Relaxed structures: F-43m GaP(110) on Pnma SrTa2O6(001)

4 cells of GaP(110) on 1 of SrTa2O6(001), with [1-10] along [010]; the film is strained by +1.2% and −0.8% in the plane and −0.2% along its normal. The learned potential PET-MAD placed the film on the substrate, for up to three pairs of terminations. DFT then relaxed up to 6 Å on each side of the interface, with the rest of the substrate held and the rest of the film rigid, and the same atoms of each slab alone.

The interface (40 Ga, 84 O, 40 P, 14 Sr and 28 Ta atoms), relaxed in r2SCAN+rVV10:
206
Lattice="7.6219 0 0 0 11.0044 0 0 0 51.84" pbc="T T F"
O 3.934 0.218 6.713
O 7.494 0.217 6.714
O 1.905 9.257 7.025
O 3.982 3.354 7.162
O 7.449 3.351 7.16
O 5.716 9.223 7.55
Ta 0.06 9.558 7.683
Ta 3.753 9.558 7.684
Ta 3.825 1.732 7.941
Ta 7.607 1.731 7.94
Sr 1.907 5.902 7.867
O 1.904 1.527 8.048
Sr 5.717 4.84 8.148
O 5.715 1.452 8.51
O 0.263 7.701 8.503
O 3.546 7.703 8.503
O 0.224 10.488 9.225
O 3.588 10.488 9.226
O 0.261 5.182 9.411
O 3.55 5.183 9.411
O 0.241 2.304 9.907
O 3.566 2.304 9.908
O 5.716 6.854 9.857
Ta 3.864 7.095 10.393
Ta 7.575 7.096 10.393
O 5.717 3.938 10.507
Sr 5.716 10.75 10.477
O 1.906 7.097 10.682
Sr 1.905 0.522 10.795
Ta 0.034 3.92 10.869
Ta 3.782 3.919 10.868
O 1.906 4.041 11.44
O 4.197 8.655 11.429
O 7.237 8.655 11.428
O 4.046 5.788 11.856
O 7.387 5.788 11.856
O 4.075 0.266 12.229
O 7.357 0.266 12.229
O 4.194 3.161 12.672
O 7.239 3.161 12.672
O 1.905 9.575 12.664
Sr 1.905 5.937 13.239
Ta 0.03 9.436 13.241
Ta 3.781 9.436 13.241
O 1.905 1.617 13.27
O 5.716 9.388 13.636
Ta 3.841 1.568 13.665
Ta 7.592 1.568 13.665
Sr 5.716 5.067 13.667
O 5.716 1.429 14.242
O 0.383 7.843 14.235
O 3.428 7.843 14.235
O 0.264 10.739 14.677
O 3.547 10.739 14.677
O 0.264 5.237 15.033
O 3.547 5.237 15.033
O 0.383 2.341 15.476
O 3.428 2.341 15.476
O 5.716 6.931 15.468
Ta 3.841 7.07 16.045
Ta 7.592 7.07 16.045
Sr 5.716 10.569 16.043
O 5.716 3.886 16.075
O 1.905 7.119 16.44
Sr 1.905 0.435 16.471
Ta 0.03 3.934 16.47
Ta 3.781 3.934 16.47
O 1.905 4.073 17.047
O 4.194 8.664 17.039
O 7.239 8.664 17.039
O 4.075 5.768 17.481
O 7.357 5.768 17.481
O 4.075 0.266 17.837
O 7.357 0.266 17.837
O 4.194 3.161 18.28
O 7.239 3.161 18.28
O 1.905 9.575 18.272
Sr 1.905 5.937 18.847
Ta 0.03 9.436 18.849
Ta 3.781 9.436 18.849
O 1.905 1.617 18.879
O 5.716 9.388 19.244
Ta 3.841 1.568 19.274
Ta 7.592 1.568 19.274
Sr 5.716 5.067 19.276
O 0.383 7.843 19.843
O 3.428 7.843 19.843
O 5.716 1.429 19.851
O 0.264 10.739 20.285
O 3.547 10.739 20.285
O 0.247 5.243 20.657
O 3.563 5.243 20.657
O 0.38 2.352 21.084
O 3.431 2.352 21.084
O 5.716 6.964 21.111
Ta 3.825 7.045 21.639
Ta 7.608 7.045 21.639
Sr 5.716 10.514 21.639
O 5.716 3.85 21.679
Sr 1.906 0.415 22.019
Ta 0.006 3.922 22.128
Ta 3.806 3.922 22.128
O 1.905 7.062 22.082
O 1.905 4.113 22.624
O 4.083 8.716 22.555
O 7.349 8.716 22.555
O 4.112 5.775 23.113
O 7.321 5.775 23.113
O 4.054 0.362 23.371
O 7.379 0.362 23.37
O 4.074 3.131 23.91
O 7.358 3.131 23.91
O 1.905 9.655 23.921
Sr 1.905 5.885 24.438
Ta 0.049 9.292 24.451
Ta 3.761 9.292 24.451
O 5.716 9.271 24.523
Ta 3.886 1.461 24.818
Ta 7.548 1.461 24.818
O 1.906 1.625 24.866
Sr 5.716 6.464 25.007
O 0.258 7.629 25.138
O 3.552 7.629 25.139
O 5.717 1.526 25.466
O 0.123 10.719 25.875
O 3.686 10.719 25.875
P 1.899 3.772 27.499
P 5.71 3.849 27.507
P 5.713 8.815 27.642
P 1.902 8.823 27.695
Ga 0.009 10.13 27.775
Ga 3.796 10.13 27.775
Ga 0.012 4.891 28.251
Ga 3.786 4.891 28.251
P 3.819 0.902 29.424
P 7.604 0.902 29.424
Ga 1.901 2.279 29.47
Ga 5.711 2.318 29.456
Ga 5.712 7.844 29.708
Ga 1.901 7.859 29.744
P 0.003 6.498 29.845
P 3.798 6.498 29.845
P 1.901 3.604 31.494
P 5.712 3.609 31.499
Ga 3.811 10.636 31.493
Ga 7.611 10.636 31.493
Ga 3.807 4.984 31.624
Ga 7.617 4.984 31.624
P 5.711 9.247 31.581
P 1.9 9.264 31.601
P 3.807 0.936 33.469
P 7.617 0.936 33.469
Ga 1.9 2.316 33.468
Ga 5.711 2.316 33.468
P 3.807 6.438 33.469
P 7.617 6.438 33.469
Ga 1.9 7.818 33.468
Ga 5.711 7.818 33.468
P 1.901 3.687 35.387
P 5.712 3.687 35.387
Ga 3.805 5.067 35.386
Ga 7.616 5.067 35.386
P 1.901 9.189 35.387
P 5.712 9.189 35.387
Ga 3.805 10.569 35.386
Ga 7.616 10.569 35.386
P 3.807 0.936 37.305
P 7.617 0.936 37.305
Ga 1.9 2.316 37.304
Ga 5.711 2.316 37.304
P 3.807 6.438 37.305
P 7.617 6.438 37.305
Ga 1.9 7.818 37.304
Ga 5.711 7.818 37.304
P 1.901 3.687 39.223
P 5.712 3.687 39.223
Ga 3.805 5.067 39.222
Ga 7.616 5.067 39.222
P 1.901 9.189 39.223
P 5.712 9.189 39.223
Ga 3.805 10.569 39.222
Ga 7.616 10.569 39.222
Ga 1.904 2.3 41.115
Ga 5.715 2.3 41.115
Ga 1.904 7.802 41.115
Ga 5.715 7.802 41.115
P 3.809 0.911 41.154
P 7.62 0.911 41.154
P 3.809 6.414 41.154
P 7.62 6.414 41.154
P 1.907 3.687 43.04
P 5.718 3.687 43.04
P 1.907 9.189 43.04
P 5.718 9.189 43.04
Ga 0.002 5.063 43.125
Ga 3.813 5.063 43.125
Ga 0.002 10.566 43.125
Ga 3.813 10.566 43.125
Ga 1.902 1.93 44.559
Ga 5.713 1.93 44.559
Ga 1.902 7.433 44.559
Ga 5.713 7.433 44.559
P 3.809 0.783 45.163
P 7.62 0.783 45.163
P 3.809 6.285 45.163
P 7.62 6.285 45.163

The strained slab of F-43m GaP(110) alone (40 Ga and 40 P atoms), relaxed in r2SCAN+rVV10:
80
Lattice="7.6219 0 0 0 11.0044 0 0 0 30.72" pbc="T T F"
P 1.895 3.542 6.543
P 5.705 3.543 6.543
P 1.895 9.046 6.544
P 5.705 9.046 6.544
Ga 3.8 4.691 7.148
Ga 7.611 4.69 7.15
Ga 3.8 10.194 7.147
Ga 7.611 10.193 7.148
Ga 1.9 2.32 8.583
Ga 5.711 2.32 8.583
Ga 1.9 7.823 8.583
Ga 5.711 7.823 8.583
P 3.804 0.943 8.668
P 7.615 0.943 8.668
P 3.804 6.445 8.668
P 7.615 6.445 8.669
P 1.9 3.67 10.555
P 5.711 3.67 10.555
Ga 3.807 5.056 10.591
Ga 7.618 5.056 10.591
P 1.9 9.172 10.555
P 5.711 9.172 10.555
Ga 3.807 10.558 10.591
Ga 7.618 10.558 10.591
P 3.806 0.939 12.483
P 7.617 0.939 12.483
Ga 1.9 2.32 12.483
Ga 5.71 2.32 12.483
P 3.806 6.442 12.483
P 7.617 6.442 12.483
Ga 1.9 7.822 12.483
Ga 5.71 7.822 12.483
P 1.901 3.691 14.401
P 5.712 3.691 14.401
Ga 3.805 5.071 14.401
Ga 7.616 5.071 14.401
P 1.901 9.193 14.401
P 5.712 9.193 14.401
Ga 3.805 10.573 14.401
Ga 7.616 10.573 14.401
P 3.806 0.939 16.319
P 7.617 0.939 16.319
Ga 1.9 2.32 16.319
Ga 5.71 2.32 16.319
P 3.806 6.442 16.319
P 7.617 6.442 16.319
Ga 1.9 7.822 16.319
Ga 5.71 7.822 16.319
P 1.901 3.691 18.237
P 5.712 3.691 18.237
Ga 3.805 5.071 18.236
Ga 7.616 5.071 18.236
P 1.901 9.193 18.237
P 5.712 9.193 18.237
Ga 3.805 10.573 18.236
Ga 7.616 10.573 18.236
Ga 1.904 2.303 20.129
Ga 5.715 2.303 20.129
Ga 1.904 7.806 20.129
Ga 5.715 7.806 20.129
P 3.809 0.915 20.168
P 7.62 0.915 20.168
P 3.809 6.417 20.168
P 7.62 6.417 20.168
P 1.906 3.69 22.055
P 5.717 3.69 22.055
Ga 0.002 5.067 22.139
Ga 3.812 5.067 22.139
P 1.906 9.193 22.055
P 5.717 9.193 22.055
Ga 0.002 10.569 22.139
Ga 3.812 10.569 22.139
Ga 1.902 1.934 23.574
Ga 5.713 1.934 23.574
Ga 1.902 7.436 23.574
Ga 5.713 7.436 23.574
P 3.808 0.786 24.177
P 7.619 0.786 24.177
P 3.808 6.288 24.177
P 7.619 6.288 24.177
